Relaxed surfaces of Al5Ir3Os (Cmmm)

Miller indices refer to the conventional cell with roughly a = 26.0 Å, b = 4.3 Å, c = 4.3 Å. A slab's termination, or an adsorbate's site, needn't be the most stable one. Unless it was free, the lattice is the bulk crystal's, which may come from another functional.

A (100) slab (10 Al, 6 Ir and 2 Os atoms), relaxed in r2SCAN:
18
Lattice="4.3097 0 0 0 4.3085 0 0 0 25.9641" pbc="T T F"
Al 0 0 7.189
Al 2.155 2.154 7.19
Ir 2.155 0 8.519
Os 0 2.154 8.458
Al 0 0 10.023
Al 2.155 2.154 10.024
Ir 2.155 0 11.51
Ir 0 2.154 11.492
Al 0 0 12.982
Al 2.155 2.154 12.982
Ir 2.155 0 14.454
Ir 0 2.154 14.473
Al 0 0 15.941
Al 2.155 2.154 15.941
Ir 2.155 0 17.445
Os 0 2.154 17.507
Al 0 0 18.775
Al 2.155 2.154 18.774

A (100) slab with CO added as an adsorbate (20 Al, 1 C, 12 Ir, 1 O and 4 Os atoms), relaxed in r2SCAN with the first 20 atoms held:
38
Lattice="4.3097 4.3085 0 -4.3097 4.3085 0 0 0 25.9641" pbc="T T F"
Al 0 0 5.939
Al -2.155 2.154 5.94
Al 2.155 2.154 5.94
Al 0 4.309 5.939
Os 0 2.154 7.208
Os 0 6.463 7.208
Ir -2.155 4.309 7.269
Ir 2.155 4.309 7.269
Al 0 0 8.773
Al -2.155 2.154 8.774
Al 2.155 2.154 8.774
Al 0 4.309 8.773
Ir 0 2.154 10.242
Ir 0 6.463 10.242
Ir -2.155 4.309 10.26
Ir 2.155 4.309 10.26
Al 0 0 11.732
Al -2.155 2.154 11.732
Al 2.155 2.154 11.732
Al 0 4.309 11.732
Ir 0.002 2.156 13.155
Ir -2.155 4.309 13.211
Ir 2.157 4.31 13.181
Ir -0.003 6.46 13.23
Al -0.006 4.325 14.737
Al -2.138 6.456 14.737
Al 2.112 6.485 14.746
Al 0.022 8.574 14.745
Os -0.022 2.132 16.056
Ir 2.164 4.318 16.143
Ir -2.132 4.331 16.276
Os -0.006 6.456 16.383
Al -0.004 0.042 17.638
Al -2.113 2.15 17.638
Al 2.029 2.242 17.605
Al 0.088 4.182 17.605
C -0.275 1.879 18.304
O 0.711 2.865 18.856

A (100) slab with CO added as an adsorbate (20 Al, 1 C, 12 Ir, 1 O and 4 Os atoms), relaxed in r2SCAN with the first 20 atoms held:
38
Lattice="4.3097 4.3085 0 -4.3097 4.3085 0 0 0 25.9641" pbc="T T F"
Al 0 0 5.939
Al -2.155 2.154 5.94
Al 2.155 2.154 5.94
Al 0 4.309 5.939
Os 0 2.154 7.208
Os 0 6.463 7.208
Ir -2.155 4.309 7.269
Ir 2.155 4.309 7.269
Al 0 0 8.773
Al -2.155 2.154 8.774
Al 2.155 2.154 8.774
Al 0 4.309 8.773
Ir 0 2.154 10.242
Ir 0 6.463 10.242
Ir -2.155 4.309 10.26
Ir 2.155 4.309 10.26
Al 0 0 11.732
Al -2.155 2.154 11.732
Al 2.155 2.154 11.732
Al 0 4.309 11.732
Ir 0.001 2.155 13.212
Ir -2.153 4.31 13.171
Ir 2.153 4.307 13.21
Ir 0.002 6.464 13.179
Al 2.151 2.179 14.738
Al 0.025 4.304 14.738
Al 4.26 4.33 14.742
Al 2.176 6.412 14.742
Ir -2.184 4.279 16.045
Os 0.005 6.467 16.146
Os 0.032 2.186 16.277
Ir 2.161 4.313 16.353
Al -2.161 2.212 17.626
Al -4.251 4.302 17.627
Al -0.131 4.391 17.602
Al -2.072 6.332 17.602
C -2.444 4.018 18.371
O -1.474 4.989 18.863
